Relaxed structures from a DFT study of Ge on Se's site in free-standing monolayer InSe

They can include metastable forms and reference structures, such as a clean host or a free molecule. Learned potentials proposed many of the starting structures, and made any amorphous part.

A slab (GeIn72Se71, charge -1, net moment 1 μB), relaxed in rev-vdW-DF2:
144
Lattice="24.2958 0 0 -12.1479 21.0408 0 0 0 21" pbc="T T F"
Se 8.093 2.336 7.727
Se 12.148 2.335 7.712
Se 16.204 2.336 7.728
Se 6.061 5.838 7.739
Se 10.119 5.844 7.711
Se 14.176 5.844 7.712
Se 18.235 5.838 7.74
Se -4.044 9.348 7.733
Se 4.044 9.348 7.731
Se 8.096 9.349 7.712
Se 16.2 9.35 7.713
Se 12.148 9.352 7.704
Se -6.07 12.859 7.715
Se -2.023 12.852 7.732
Se 2.023 12.853 7.732
Se 6.071 12.86 7.714
Se 10.124 12.862 7.711
Se 14.172 12.862 7.712
Se -8.099 16.37 7.728
Se -4.052 16.368 7.729
Se 0 16.364 7.726
Se 4.053 16.368 7.729
Se 8.099 16.37 7.728
Se 12.148 16.38 7.738
Se -2.029 19.872 7.727
Se 2.03 19.873 7.728
Se 4.022 2.34 7.792
Se 20.274 2.34 7.795
Se -2.012 5.823 7.796
Se 2.011 5.823 7.793
Se 0 9.329 7.771
Se -10.138 19.895 7.789
Se -6.094 19.883 7.764
Se 6.094 19.883 7.765
Se 10.139 19.896 7.79
Se 0.001 2.338 8.003
In 8.094 0.004 9.026
In 12.148 0.001 9.009
In 16.203 0.004 9.027
In 6.063 3.496 9.034
In 10.121 3.504 9.001
In 14.175 3.504 9.001
In 18.233 3.497 9.036
In -4.035 7.009 9.038
In 4.034 7.009 9.035
In 8.091 7.01 9.005
In 12.148 7.013 8.994
In 16.205 7.01 9.006
In -6.071 10.52 9.005
In -2.026 10.514 9.033
In 2.026 10.514 9.032
In 6.072 10.52 9.004
In 10.122 10.521 8.994
In 14.173 10.521 8.995
In -8.097 14.03 9.003
In -4.05 14.027 9.013
In 0 14.026 9.018
In 4.05 14.027 9.012
In 8.098 14.03 9.002
In 12.148 14.037 9.005
In -6.079 17.537 9.027
In -2.026 17.535 9.015
In 2.026 17.535 9.015
In 6.08 17.536 9.027
In -10.119 17.55 9.031
In 10.12 17.55 9.031
In 4.029 0.011 9.084
In 20.267 0.011 9.086
In 0 6.991 9.091
In 2.066 3.532 9.241
In 22.233 3.53 9.243
In 12.149 20.993 9.242
In 8.105 0.004 11.832
In 12.148 0 11.815
In 16.192 0.004 11.833
In 6.099 3.503 11.837
In 10.134 3.506 11.805
In 14.161 3.506 11.806
In 18.195 3.504 11.839
In -4.06 7.038 11.84
In 4.058 7.037 11.838
In 8.1 7.014 11.81
In 12.148 7.015 11.8
In 16.196 7.015 11.812
In -6.08 10.53 11.81
In -2.031 10.524 11.839
In 2.03 10.523 11.838
In 6.079 10.53 11.808
In 10.125 10.52 11.8
In 14.171 10.52 11.8
In -8.093 14.018 11.807
In -4.05 14.027 11.82
In 0 14.028 11.823
In 4.05 14.027 11.818
In 8.093 14.018 11.807
In 12.148 14.027 11.81
In -10.107 17.516 11.835
In -6.074 17.528 11.833
In -2.023 17.533 11.821
In 2.024 17.533 11.82
In 6.074 17.528 11.833
In 10.107 17.516 11.834
In 4.039 0.006 11.896
In 20.256 0.005 11.898
In 0 7.004 11.903
In 0.001 0.022 12.094
In -2.008 3.497 12.094
In 2.006 3.496 12.092
Se 8.143 2.34 13.119
Se 12.148 2.338 13.103
Se 16.152 2.34 13.12
Se 10.131 5.847 13.093
Se 14.164 5.847 13.094
Se 6.093 5.855 13.113
Se 18.202 5.855 13.116
Se -4.074 9.388 13.124
Se 0 9.386 13.135
Se 4.074 9.387 13.121
Se 8.106 9.357 13.094
Se 12.148 9.351 13.09
Se 16.189 9.357 13.096
Se -6.075 12.859 13.107
Se -2.026 12.871 13.116
Se 2.027 12.871 13.115
Se 6.075 12.859 13.106
Se 10.123 12.85 13.093
Se 14.173 12.85 13.094
Se -8.08 16.327 13.118
Se 8.08 16.327 13.118
Se 12.148 16.346 13.11
Se -4.04 16.36 13.113
Se 0.001 16.366 13.111
Se 4.04 16.359 13.112
Se -6.044 19.856 13.127
Se -2.014 19.867 13.111
Se 2.014 19.867 13.111
Se 6.044 19.855 13.129
Se 4.172 2.327 13.204
Se 20.122 2.327 13.205
Se -2.078 5.957 13.208
Se 2.077 5.956 13.207
Se -10.051 19.772 13.204
Se 10.052 19.771 13.204
Ge -0.001 2.339 13.296

A slab (GeIn72Se71, charge -2), relaxed in rev-vdW-DF2:
144
Lattice="24.2958 0 0 -12.1479 21.0408 0 0 0 21" pbc="T T F"
Se 12.148 2.336 7.444
Se 10.117 5.843 7.442
Se 14.178 5.843 7.442
Se 8.094 9.347 7.442
Se 16.201 9.347 7.442
Se 12.148 9.352 7.434
Se -6.072 12.859 7.443
Se 6.072 12.86 7.444
Se 10.125 12.864 7.442
Se 14.171 12.864 7.442
Se 4 2.345 7.533
Se 8.086 2.337 7.462
Se 16.209 2.337 7.461
Se 20.296 2.347 7.531
Se -2.007 5.798 7.531
Se 2.007 5.798 7.532
Se 6.056 5.835 7.465
Se 18.239 5.835 7.467
Se -4.042 9.341 7.462
Se 0 9.327 7.489
Se 4.042 9.341 7.461
Se -2.024 12.852 7.458
Se 2.023 12.852 7.458
Se -8.104 16.377 7.462
Se -4.055 16.369 7.459
Se 0 16.365 7.456
Se 4.054 16.369 7.458
Se 8.103 16.376 7.46
Se 12.147 16.385 7.466
Se -10.154 19.911 7.531
Se -6.095 19.884 7.488
Se -2.031 19.874 7.459
Se 2.03 19.874 7.458
Se 6.095 19.884 7.492
Se 10.154 19.91 7.53
Se -0.002 2.338 7.686
In 12.148 0.001 8.739
In 10.114 3.501 8.732
In 14.182 3.501 8.732
In 8.078 7.002 8.733
In 12.148 7.01 8.722
In 16.217 7.003 8.734
In -6.064 10.516 8.732
In 6.064 10.516 8.732
In 10.12 10.523 8.722
In 14.176 10.523 8.722
In -8.097 14.038 8.732
In -4.05 14.027 8.738
In 0 14.023 8.743
In 4.05 14.027 8.738
In 8.098 14.039 8.732
In 12.148 14.05 8.734
In -2.028 17.536 8.743
In 2.028 17.536 8.743
In 4.018 0.017 8.817
In 8.083 0.003 8.757
In 16.211 0.004 8.757
In 20.279 0.019 8.817
In 6.036 3.49 8.766
In 18.26 3.488 8.766
In -4.014 6.989 8.766
In -0.001 6.978 8.817
In 4.015 6.99 8.766
In -2.02 10.506 8.757
In 2.02 10.507 8.757
In -6.084 17.546 8.757
In 6.084 17.544 8.757
In -10.128 17.576 8.766
In 10.126 17.576 8.766
In -0.001 0.003 9.043
In -2.022 3.506 9.046
In 2.02 3.504 9.046
In 12.148 0.001 11.545
In 10.124 3.502 11.536
In 14.173 3.502 11.536
In 8.084 7.005 11.539
In 12.148 7.012 11.527
In 16.211 7.006 11.539
In -6.07 10.524 11.536
In 6.07 10.523 11.536
In 10.122 10.521 11.527
In 14.174 10.522 11.527
In -8.093 14.029 11.536
In -4.05 14.027 11.545
In 0 14.025 11.549
In 4.05 14.027 11.545
In 8.094 14.03 11.536
In 12.148 14.044 11.539
In -2.026 17.535 11.549
In 2.026 17.535 11.549
In 4.033 0.01 11.631
In 8.094 0.004 11.564
In 16.2 0.004 11.564
In 20.266 0.011 11.631
In 6.056 3.491 11.57
In 18.239 3.489 11.57
In -4.025 7.006 11.57
In 0 6.993 11.631
In 4.027 7.007 11.569
In -2.026 10.515 11.564
In 2.026 10.515 11.564
In -6.079 17.536 11.564
In 6.079 17.535 11.564
In -10.118 17.559 11.569
In 10.116 17.557 11.569
In 0.001 0.257 11.902
In -1.802 3.379 11.906
In 1.801 3.377 11.906
Se 8.131 2.342 12.844
Se 12.148 2.34 12.83
Se 16.164 2.342 12.845
Se 10.128 5.848 12.818
Se 14.167 5.848 12.818
Se 6.084 5.851 12.844
Se 18.212 5.85 12.842
Se -4.069 9.378 12.844
Se 4.069 9.378 12.844
Se 8.104 9.354 12.818
Se 12.148 9.352 12.814
Se 16.192 9.355 12.818
Se -6.075 12.857 12.83
Se -2.027 12.869 12.838
Se 2.027 12.87 12.838
Se 6.075 12.858 12.829
Se 10.124 12.853 12.818
Se 14.172 12.853 12.818
Se -8.086 16.335 12.843
Se 8.085 16.335 12.845
Se -4.041 16.358 12.838
Se 0 16.365 12.835
Se 4.04 16.358 12.838
Se 12.147 16.354 12.842
Se -2.014 19.869 12.838
Se 2.014 19.868 12.839
Se 4.14 2.323 12.927
Se 20.157 2.324 12.927
Se -2.057 5.93 12.928
Se 2.058 5.93 12.926
Se 0 9.389 12.863
Se -10.066 19.802 12.927
Se 10.067 19.801 12.926
Se -6.041 19.853 12.865
Se 6.042 19.853 12.861
Ge -0.001 2.336 13.566
